Relaxed crystal structures

VCr4Sb5 (P63/mmc), relaxed in r2SCAN:
{"group": "P6_3/mmc", "cell": {"a": 4.162, "c": 27.905}, "sites": [["V", "2a", 0, 0, 0], ["Cr", "4e", 0, 0, 0.1003], ["Cr", "4e", 0, 0, 0.2002], ["Sb", "4f", "1/3", "2/3", 0.0518], ["Sb", "4f", "1/3", "2/3", 0.6502], ["Sb", "2c", "1/3", "2/3", 0.25]]}

VCr2As3 (P63/mcm), relaxed in r2SCAN:
{"group": "P6_3/mcm", "cell": {"a": 6.35, "c": 5.731}, "sites": [["V", "2b", 0, 0, 0], ["Cr", "4d", "1/3", "2/3", 0], ["As", "6g", 0.3384, 0, 0.25]]}
